Relaxed point defects in In2AlGaO6 (P-6m2)

Each is one defect in a periodic cell, named by the atoms that it adds and removes. Nearby atoms may have rearranged, and its site needn't be the most stable one. Unless it was free, the lattice is the bulk crystal's, which may come from another functional.

Al in place of one O atom (Al10Ga9In18O53, charge +4, atomic moments summing to 0.6 μB), loosely relaxed in r2SCAN:
90
Lattice="9.8616 0 0 4.9308 8.5404 0 0 0 11.9581" pbc="T T T"
O 8.241 2.903 0.006
O 11.528 2.9 0.013
Al 11.504 4.742 0.048
O 13.11 5.642 0.011
Al 9.866 7.553 0.049
O 11.462 8.491 0.009
Al 3.306 1.904 0.057
Al 6.576 1.897 0.06
O 4.939 2.842 0.07
Al 4.935 4.727 0.058
Al 8.253 4.759 0.05
O 6.646 5.718 0.087
O 9.882 5.68 0.078
O 8.238 8.469 0.08
Al 9.893 2.195 0.182
Al 12.895 7.411 0.18
O 5.259 8.367 0.377
O 3.259 1.858 1.89
O 6.628 1.867 1.889
O 9.862 1.954 1.926
O 8.228 4.727 1.911
O 11.535 4.727 1.91
O 4.949 4.79 1.89
O 9.879 7.59 1.912
O 13.105 7.563 1.922
In 9.85 0.008 2.863
In 4.949 2.838 2.886
In 9.889 5.678 2.936
In 1.673 2.87 3.041
In 6.616 5.642 3.023
In 3.283 5.658 3.045
In 8.285 8.531 3.027
In 11.49 8.534 3.048
In 8.216 2.865 3.051
O 1.628 0.893 3.955
O 8.263 0.925 4.007
O 3.352 3.759 4.048
O 4.975 6.688 3.956
O 4.943 0.99 4.052
O 6.546 3.771 4.052
O 9.877 3.823 4.074
O 8.259 6.619 4.053
O 11.491 6.62 4.074
Ga 1.739 0.984 5.863
Ga 8.155 0.991 5.9
O 1.669 2.847 5.949
O 3.305 5.677 5.945
Ga 4.953 6.55 5.864
Ga 4.95 0.955 6.016
O 8.231 2.853 5.98
Ga 3.319 3.78 6.018
Ga 6.581 3.783 6.017
Ga 9.881 3.783 6.027
O 6.601 5.679 5.974
Ga 8.243 6.631 6.015
Ga 11.53 6.637 6.028
O 4.955 8.532 5.991
O 8.249 8.531 5.969
O 11.512 8.533 5.984
O 4.95 2.841 6.092
O 9.889 5.682 6.213
O 1.767 1.024 7.91
O 4.928 6.504 7.911
O 4.965 0.929 7.992
O 8.147 0.994 7.957
O 3.292 3.797 8.002
O 6.613 3.78 7.993
O 8.159 6.681 8.006
O 9.878 3.666 8.054
O 11.629 6.695 8.054
In 4.967 8.523 8.092
In 3.339 0.012 9.032
In 4.949 2.839 8.998
In 6.591 5.647 9.029
In 9.879 5.684 8.961
In 6.567 0.007 9.123
In 1.694 2.851 9.108
In 8.21 2.852 9.129
In 3.309 5.65 9.112
O 8.241 4.781 10.132
O 11.482 4.756 10.125
O 9.846 7.552 10.13
O 6.418 7.682 10.123
O 3.293 1.855 10.158
O 6.594 1.886 10.16
O 4.974 4.764 10.159
O 9.872 1.672 10.309
O 13.347 7.695 10.317
Al 4.966 8.519 10.648
Al 6.796 7.468 11.956

In in place of one O atom (Al9Ga9In19O53, charge +1), loosely relaxed in r2SCAN:
90
Lattice="9.8616 0 0 4.9308 8.5404 0 0 0 11.9581" pbc="T T T"
O 3.322 0.013 0.045
Al 3.278 1.89 0
Al 9.882 1.993 0.025
O 1.674 2.867 0.04
O 8.21 2.861 0.042
O 6.585 5.676 0.035
Al 6.668 7.557 0.024
O 13.108 5.625 0.088
Al 13.004 7.509 0.058
O 11.425 8.538 0.074
O 6.507 1.927 1.815
O 9.901 1.893 1.831
O 4.933 4.665 1.812
O 8.297 4.79 1.824
O 6.59 7.622 1.83
O 13.125 7.583 1.833
O 3.276 1.891 1.882
O 11.4 4.751 1.866
O 9.825 7.496 1.867
In 8.195 2.888 2.758
In 6.602 5.649 2.766
In 13.112 5.647 2.783
In 11.449 8.529 2.804
In 14.788 8.536 2.791
In 11.5 2.863 2.91
In 8.232 8.525 2.9
In 4.92 2.838 2.985
In 9.86 5.691 3.091
O 8.189 0.979 3.749
O 4.937 6.594 3.739
O 6.586 3.797 3.949
O 1.593 0.916 4.009
O 4.947 0.918 3.984
O 9.827 3.724 4.004
O 3.273 3.827 3.98
O 8.142 6.65 4.003
O 11.576 6.679 3.994
Ga 8.193 1.166 5.57
Ga 5.095 6.515 5.562
Ga 1.939 1.122 5.833
O 4.91 2.835 5.908
O 9.908 5.721 5.873
Ga 11.581 6.686 5.947
O 3.399 0.001 5.961
O 6.661 0.079 5.98
Ga 5.016 0.951 5.981
O 1.703 2.946 5.955
O 8.157 2.956 6.028
Ga 6.525 3.77 5.977
Ga 9.852 3.817 5.958
Ga 3.332 3.869 5.977
O 6.634 5.591 6.013
O 3.394 5.726 5.984
Ga 8.23 6.623 5.957
In 14.697 8.483 6.915
O 1.611 0.928 7.813
O 4.944 0.973 7.949
O 3.315 3.79 7.949
O 9.858 3.8 7.918
O 8.217 6.631 7.916
O 11.501 6.641 7.901
O 6.513 3.764 7.987
O 8.366 0.814 8.319
O 4.894 6.839 8.32
In 8.207 2.838 8.982
In 11.499 2.849 8.96
In 6.562 5.688 8.991
In 9.858 5.69 9.041
In 13.119 5.674 9.012
In 8.217 8.529 8.952
In 11.473 8.521 9.024
In 4.915 2.836 9.116
In 14.704 8.488 9.746
O 3.21 1.849 10.06
O 6.586 1.879 10.114
O 8.193 4.727 10.065
O 11.5 4.719 10.076
O 4.916 4.762 10.115
O 9.832 7.597 10.076
O 9.919 2.018 10.16
O 12.918 7.451 10.243
O 6.709 7.582 10.16
Al 6.53 1.893 11.943
O 4.882 2.816 11.877
Al 4.909 4.706 11.943
Al 11.475 4.73 11.946
Al 8.234 4.752 11.917
O 9.857 5.689 11.871
Al 9.836 7.571 11.948
O 14.769 8.526 11.915

In in place of one O atom (Al9Ga9In19O53, charge +3), loosely relaxed in r2SCAN:
90
Lattice="9.8616 0 0 4.9308 8.5404 0 0 0 11.9581" pbc="T T T"
O 4.97 2.858 0.049
O 8.177 2.857 0.049
Al 11.504 4.754 0.023
O 3.286 5.653 0.007
O 9.858 5.652 0.007
O 8.283 8.511 0.075
O 14.721 8.511 0.076
O 3.245 1.994 1.817
O 9.903 1.995 1.818
O 6.574 7.527 1.796
O 10.052 7.483 1.821
O 12.958 7.483 1.822
O 6.576 1.824 1.899
O 11.505 4.685 1.873
O 4.926 4.771 1.891
O 8.221 4.771 1.891
In 8.406 8.532 2.394
In 14.604 8.53 2.393
In 4.943 2.842 2.923
In 8.208 2.842 2.928
In 3.277 5.659 2.943
In 9.872 5.66 2.941
In 11.505 2.856 2.991
In 6.574 5.645 2.954
In 11.506 8.531 3.121
O 4.803 0.906 3.967
O 8.349 0.905 3.968
O 3.297 3.78 4.025
O 6.575 3.771 4.014
O 9.853 3.783 4.026
O 11.505 6.574 4.035
O 5.033 6.821 4.027
O 8.115 6.821 4.028
In 6.574 8.52 4.331
O 6.576 0.023 5.84
Ga 4.898 0.946 5.942
Ga 8.254 0.946 5.943
O 1.644 2.81 5.865
O 0.209 0.089 6.013
O 3.081 0.092 6.011
O 4.931 2.83 5.973
O 8.223 2.83 5.973
Ga 3.304 3.794 5.991
Ga 6.576 3.776 5.97
Ga 9.847 3.796 5.99
O 3.32 5.695 5.971
O 6.577 5.682 5.954
O 9.833 5.698 5.972
Ga 11.507 6.643 5.976
Ga 4.945 6.616 6.063
Ga 8.208 6.619 6.06
Ga 1.645 1.178 6.642
O 4.889 0.883 7.892
O 8.26 0.884 7.892
O 3.22 3.726 7.949
O 9.928 3.728 7.949
O 6.575 3.807 7.921
O 11.506 6.653 7.903
O 4.956 6.674 7.971
O 8.193 6.676 7.971
O 1.643 0.995 8.38
In 4.94 2.83 8.947
In 8.209 2.83 8.947
In 3.285 5.661 8.958
In 9.861 5.662 8.956
In 11.504 8.538 8.991
In 6.574 5.661 9.081
In 8.279 8.499 9.164
In 14.729 8.499 9.163
In 11.504 2.903 9.345
O 3.399 1.881 10.134
O 6.574 1.893 10.051
O 9.748 1.879 10.135
O 4.901 4.716 10.07
O 8.245 4.716 10.07
O 11.503 4.847 10.107
O 9.903 7.528 10.082
O 13.105 7.529 10.082
O 6.572 7.57 10.144
O 11.503 2.854 11.831
O 6.572 0.005 11.891
Al 6.573 1.887 11.947
Al 3.335 1.954 11.933
Al 9.812 1.954 11.934
Al 4.93 4.725 11.947
Al 8.217 4.726 11.947
O 6.573 5.637 11.929
Al 6.574 7.505 11.929
Al 9.953 7.523 11.909
Al 13.055 7.524 11.909

In in place of one O atom (Al9Ga9In19O53, charge +5), loosely relaxed in r2SCAN:
90
Lattice="9.8616 0 0 4.9308 8.5404 0 0 0 11.9581" pbc="T T T"
Al 6.573 7.596 0.007
O 4.949 2.834 0.051
O 8.193 2.834 0.053
O 6.571 5.727 0.148
O 8.251 8.524 0.118
O 14.755 8.523 0.121
O 4.834 4.708 1.847
O 8.312 4.712 1.847
O 11.502 4.769 1.836
O 10.078 7.481 1.796
O 12.932 7.483 1.797
O 6.572 1.851 1.933
O 3.21 1.979 1.886
O 9.936 1.979 1.886
O 6.576 7.737 2.026
In 3.56 0.011 2.431
In 9.591 0.01 2.433
In 6.573 5.564 2.616
In 11.504 2.978 2.907
In 9.891 5.679 2.948
In 13.117 5.678 2.945
In 4.936 2.851 2.988
In 8.212 2.852 2.984
In 11.505 8.533 3.103
O 4.934 6.699 3.904
O 8.218 6.701 3.907
O 4.793 0.902 3.978
O 8.358 0.903 3.976
O 3.271 3.798 4.021
O 9.877 3.799 4.021
O 6.576 3.875 3.985
O 11.507 6.602 4.054
In 6.576 7.773 4.467
O 6.578 0.042 5.842
O 1.645 2.737 5.795
O 0.223 0.018 5.898
O 3.068 0.019 5.898
Ga 4.917 0.966 5.939
Ga 8.237 0.967 5.938
O 4.945 2.853 5.913
O 8.21 2.854 5.914
Ga 6.576 3.832 5.935
O 6.577 5.845 5.918
Ga 3.287 3.77 5.979
Ga 9.866 3.771 5.98
O 3.292 5.68 5.978
O 9.862 5.68 5.977
Ga 11.507 6.664 5.995
Ga 4.854 6.574 6.231
Ga 8.301 6.575 6.232
Ga 1.646 1.099 6.546
O 4.849 0.891 7.863
O 8.301 0.894 7.862
O 3.232 3.745 7.93
O 9.917 3.747 7.932
O 6.575 3.87 7.869
O 11.506 6.665 7.92
O 4.942 6.678 8.06
O 8.21 6.677 8.062
O 1.644 0.961 8.298
In 4.939 2.844 8.93
In 8.208 2.844 8.931
In 6.575 0.018 8.969
In 3.272 5.668 9.029
In 9.876 5.668 9.031
In 6.573 5.674 9.12
In 8.267 8.533 9.199
In 14.743 8.534 9.197
In 11.504 2.882 9.26
O 6.573 1.918 10.017
O 3.369 1.905 10.138
O 9.776 1.904 10.139
O 4.938 4.711 10.094
O 8.206 4.711 10.095
O 11.505 4.799 10.092
O 9.904 7.574 10.084
O 13.106 7.574 10.084
O 6.572 7.579 10.179
O 6.573 0.036 11.884
Al 6.572 1.892 11.947
O 11.503 2.869 11.888
Al 4.885 4.716 11.936
Al 8.259 4.716 11.936
O 3.275 5.672 11.911
O 9.868 5.672 11.908
Al 9.964 7.54 11.901
Al 13.046 7.541 11.902
Al 3.309 1.966 11.951
Al 9.835 1.966 11.952
Al 11.503 4.767 11.954

In in place of one O atom (Al9Ga9In19O53, charge -1), loosely relaxed in r2SCAN:
90
Lattice="9.8616 0 0 4.9308 8.5404 0 0 0 11.9581" pbc="T T T"
O 6.547 0.019 0.037
O 9.786 0.004 0.039
Al 3.261 2.007 0.024
O 9.83 5.701 0.033
Al 6.46 7.554 0.02
Al 9.888 7.572 -0.001
O 4.918 2.894 0.056
O 11.462 2.898 0.064
O 6.523 5.676 0.067
O 3.263 1.864 1.827
O 9.747 1.946 1.777
O 6.611 1.957 1.798
O 8.186 4.673 1.793
O 4.795 4.818 1.829
O 11.554 4.823 1.822
O 13.102 7.507 1.819
O 6.572 7.632 1.823
O 9.788 7.629 1.823
In 6.577 0.025 2.791
In 9.79 0.017 2.752
In 4.909 2.908 2.801
In 11.45 2.888 2.757
In 6.513 5.676 2.791
In 9.843 5.67 2.805
In 8.184 2.867 3.027
In 8.221 8.524 2.97
In 13.096 5.721 3.133
O 8.219 0.919 3.94
O 5.023 1.059 3.867
O 9.88 3.806 3.943
O 8.165 6.497 3.867
O 3.251 3.735 3.975
O 6.498 3.838 3.97
O 4.968 6.712 3.964
O 11.374 6.729 3.979
In 1.668 0.951 5.016
Ga 5.193 1.033 5.735
Ga 8.273 6.387 5.739
O 8.189 2.863 5.839
O 13.058 5.756 5.805
O 9.461 7.83 5.85
Ga 4.863 6.667 5.947
Ga 11.286 6.768 5.931
O 0.03 0.005 6.018
Ga 8.353 1.007 5.979
O 4.919 2.864 6.007
Ga 9.882 3.661 5.971
Ga 6.551 3.814 5.961
Ga 3.24 3.851 5.954
O 6.544 5.704 6.011
O 6.772 0.131 6.084
O 1.66 2.837 6.067
O 9.845 5.466 6.068
Ga 3.06 0.156 7
O 6.596 3.785 7.938
O 3.266 3.889 7.926
O 4.835 6.643 7.92
O 11.464 6.663 7.89
O 8.097 6.913 7.934
O 4.65 0.926 7.95
O 8.25 1.057 7.988
O 9.771 3.73 7.988
O 1.793 0.855 8.256
In 6.525 0.039 8.842
In 4.884 2.887 8.928
In 11.482 2.879 8.938
In 6.518 5.722 8.901
In 9.803 5.719 8.86
In 9.823 0.007 8.979
In 13.092 5.728 9.09
In 8.186 2.869 9.176
In 3.24 0.028 9.653
O 6.443 1.858 10.051
O 9.907 1.882 10.105
O 4.936 4.752 10.072
O 11.41 4.76 10.061
O 8.175 4.886 10.054
O 9.942 7.546 10.11
O 13.074 7.665 10.059
O 3.281 2.093 10.175
O 6.411 7.488 10.174
O 8.162 2.875 11.767
O 13.108 5.714 11.826
O 3.25 0.016 11.859
Al 6.535 1.92 11.916
Al 9.817 1.92 11.912
Al 4.883 4.771 11.921
Al 8.176 4.765 11.915
Al 11.476 4.782 11.913
Al 13.094 7.593 11.912

In in place of one O atom (Al9Ga9In19O53, charge -3), loosely relaxed in r2SCAN:
90
Lattice="9.8616 0 0 4.9308 8.5404 0 0 0 11.9581" pbc="T T T"
Al 11.503 4.738 0.002
O 3.275 5.653 0.006
O 9.869 5.674 0.015
O 3.35 0.015 0.055
O 14.738 8.497 0.073
O 6.674 7.285 1.622
O 3.401 2.108 1.696
O 9.762 2.08 1.685
O 6.576 1.848 1.815
O 8.172 4.738 1.825
O 4.983 4.753 1.811
O 10.016 7.548 1.804
O 12.919 7.498 1.769
O 11.498 4.664 1.854
In 14.626 8.517 2.381
In 3.397 0.025 2.508
In 4.958 2.873 2.949
In 8.216 2.859 2.943
In 3.279 5.634 2.904
In 9.866 5.65 2.914
In 1.656 2.77 2.995
In 6.578 5.737 3.066
In 11.494 8.535 3.088
O 4.987 1.026 4.043
O 3.336 3.813 4.049
O 6.596 3.781 4.032
O 11.517 6.582 4.046
O 8.1 1.048 4.058
O 9.818 3.831 4.052
O 4.832 6.316 4.12
O 8.317 6.522 4.061
In 1.492 0.368 4.183
Ga 4.981 0.977 5.988
Ga 8.166 0.955 5.982
Ga 3.313 3.812 5.992
Ga 6.597 3.828 6.008
Ga 9.864 3.806 5.996
O 6.601 5.699 5.991
Ga 4.918 6.606 5.991
Ga 11.501 6.636 6.014
Ga 8.231 6.657 5.983
O 11.489 8.508 5.962
O 4.96 2.877 6.058
O 8.222 2.862 6.087
O 11.527 2.975 6.096
O 9.878 5.691 6.134
O 13.111 5.675 6.194
Ga 1.686 1.056 6.352
O 14.524 8.405 6.366
O 8.419 8.494 6.36
O 5.044 1 8.013
O 8.103 0.994 8.012
O 3.27 3.713 8.01
O 9.903 3.739 8.01
O 6.58 3.841 7.996
O 5.018 6.525 8.011
O 8.161 6.56 8.009
O 11.496 6.713 7.997
O 1.637 1.012 8.148
In 3.282 5.663 8.898
In 9.866 5.677 8.94
In 8.282 8.51 8.892
In 14.726 8.491 8.86
In 4.953 2.859 9.024
In 8.212 2.855 8.997
In 6.573 0.009 9.148
In 11.507 2.87 9.224
In 6.584 5.668 9.181
O 3.341 1.823 10.079
O 9.806 1.802 10.078
O 6.586 1.93 10.101
O 4.831 4.73 10.084
O 8.317 4.721 10.091
O 11.507 4.827 10.097
O 9.811 7.545 10.087
O 13.199 7.532 10.066
O 6.578 7.676 10.07
O 6.572 5.603 11.711
O 11.502 2.853 11.782
Al 6.593 7.52 11.849
O 11.503 8.529 11.799
Al 3.349 1.931 11.883
Al 6.58 1.916 11.937
Al 9.808 1.943 11.872
O 4.987 2.865 11.858
O 8.17 2.869 11.868
Al 4.932 4.717 11.931
Al 8.217 4.721 11.946
Al 13.088 7.521 11.885
Al 9.897 7.557 11.918

In in place of one O atom (Al9Ga9In19O53, charge +2, atomic moments summing to 0.8 μB), loosely relaxed in r2SCAN:
90
Lattice="9.8616 0 0 4.9308 8.5404 0 0 0 11.9581" pbc="T T T"
O 3.322 0.014 0.039
Al 3.28 1.892 0
Al 9.883 1.998 0.025
O 1.675 2.866 0.034
O 8.21 2.862 0.038
O 6.586 5.676 0.032
Al 13.013 7.512 0.05
Al 6.673 7.556 0.025
O 6.503 0 0.072
O 3.252 5.629 0.079
O 6.514 1.933 1.825
O 9.901 1.905 1.834
O 4.938 4.671 1.824
O 8.297 4.791 1.83
O 6.6 7.616 1.833
O 13.13 7.582 1.831
O 3.282 1.894 1.889
O 11.403 4.75 1.869
O 9.823 7.497 1.869
In 0.006 0.001 2.763
In 8.201 2.892 2.764
In 13.11 5.648 2.774
In 6.607 5.654 2.772
In 11.449 8.527 2.786
In 11.506 2.866 2.914
In 8.237 8.529 2.905
In 4.926 2.842 2.996
In 9.862 5.692 3.086
O 8.206 0.965 3.758
O 4.934 6.621 3.754
O 1.583 0.91 4.02
O 4.957 0.918 3.996
O 9.826 3.723 4.013
O 3.277 3.835 3.994
O 6.602 3.809 3.977
O 8.141 6.649 4.012
O 11.582 6.683 4.004
Ga 8.102 1.128 5.557
Ga 5.016 6.455 5.553
Ga 1.944 1.122 5.837
O 4.928 2.845 5.91
O 9.895 5.714 5.875
Ga 11.559 6.673 5.948
O 6.639 0.066 6.005
Ga 4.998 0.962 5.986
O 1.694 2.936 5.961
O 8.174 2.895 6.037
Ga 3.332 3.845 5.984
Ga 6.55 3.786 5.986
Ga 9.855 3.816 5.959
O 6.588 5.638 6.027
O 3.372 5.712 6.011
Ga 8.231 6.626 5.958
O 8.321 8.539 5.969
In 14.667 8.468 6.935
O 1.581 0.912 7.802
O 4.941 0.979 7.946
O 3.317 3.784 7.945
O 9.857 3.799 7.912
O 8.217 6.632 7.911
O 11.507 6.644 7.897
O 6.531 3.774 7.97
O 8.372 0.83 8.265
O 4.908 6.836 8.265
In 8.212 2.848 8.995
In 11.501 2.853 8.965
In 6.574 5.687 9
In 9.862 5.692 9.041
In 13.121 5.672 9.01
In 8.222 8.531 8.958
In 11.473 8.525 9.018
In 4.92 2.84 9.111
In 14.719 8.497 9.746
O 3.211 1.85 10.054
O 6.597 1.877 10.102
O 8.2 4.731 10.067
O 11.503 4.721 10.072
O 4.921 4.773 10.102
O 9.839 7.598 10.072
O 9.911 2.016 10.152
O 12.941 7.467 10.222
O 6.703 7.576 10.152
Al 6.537 1.898 11.943
O 4.89 2.821 11.872
Al 4.916 4.709 11.943
Al 11.478 4.731 11.946
Al 8.236 4.754 11.922
O 9.861 5.69 11.874
Al 9.839 7.571 11.946
O 14.776 8.529 11.918

In in place of one O atom (Al9Ga9In19O53, charge +4, atomic moments summing to 0.7 μB), loosely relaxed in r2SCAN:
90
Lattice="9.8616 0 0 4.9308 8.5404 0 0 0 11.9581" pbc="T T T"
Al 11.504 4.764 0.007
O 6.572 5.665 0.016
O 4.958 2.849 0.077
O 8.187 2.849 0.078
O 8.277 8.519 0.095
O 14.729 8.519 0.097
O 3.209 1.991 1.85
O 10.063 7.486 1.817
O 12.946 7.487 1.818
O 6.574 1.815 1.914
O 9.94 1.989 1.851
O 11.503 4.722 1.856
O 4.91 4.766 1.886
O 8.239 4.767 1.886
O 6.575 7.586 1.859
In 3.508 0.003 2.392
In 9.641 0.001 2.394
In 4.94 2.843 2.926
In 8.21 2.843 2.927
In 6.575 5.608 2.89
In 9.875 5.674 2.935
In 13.135 5.673 2.933
In 11.505 2.932 2.973
In 11.505 8.531 3.141
O 4.778 0.904 3.964
O 8.372 0.903 3.965
O 3.303 3.798 4.016
O 6.576 3.774 4.007
O 9.846 3.799 4.017
O 11.506 6.572 4.04
O 5.027 6.795 4.01
O 8.123 6.795 4.012
In 6.576 8.273 4.367
O 6.576 0.033 5.806
O 1.645 2.78 5.79
Ga 4.899 0.951 5.943
Ga 8.253 0.951 5.943
O 6.577 5.711 5.936
O 0.216 0.076 5.988
O 3.073 0.076 5.988
O 4.933 2.833 5.961
O 8.22 2.833 5.962
Ga 3.303 3.79 5.98
Ga 6.576 3.786 5.963
Ga 9.849 3.791 5.98
O 3.316 5.694 5.969
O 9.838 5.695 5.969
Ga 11.507 6.649 5.981
Ga 4.925 6.596 6.112
Ga 8.228 6.597 6.112
Ga 1.645 1.175 6.618
O 4.882 0.878 7.883
O 8.266 0.879 7.883
O 3.212 3.726 7.931
O 9.936 3.727 7.933
O 6.575 3.823 7.907
O 11.506 6.661 7.902
O 4.958 6.672 7.994
O 8.192 6.671 7.995
O 1.643 0.991 8.355
In 4.939 2.831 8.932
In 8.208 2.831 8.933
In 6.574 0.003 8.998
In 3.282 5.662 8.969
In 9.865 5.662 8.971
In 6.574 5.661 9.102
In 8.274 8.508 9.172
In 14.734 8.508 9.171
In 11.504 2.897 9.328
O 6.573 1.906 10.049
O 3.396 1.888 10.136
O 9.75 1.887 10.137
O 4.908 4.706 10.078
O 8.237 4.705 10.079
O 11.504 4.839 10.099
O 9.897 7.536 10.082
O 13.111 7.537 10.082
O 6.572 7.577 10.159
O 11.503 2.862 11.839
O 6.572 0.01 11.884
Al 6.573 1.882 11.948
Al 3.322 1.961 11.938
Al 9.824 1.96 11.939
Al 4.921 4.726 11.945
Al 8.226 4.727 11.945
Al 6.574 7.534 11.947
Al 9.957 7.526 11.905
Al 13.051 7.527 11.905
O 3.287 5.659 11.957
O 9.857 5.658 11.955
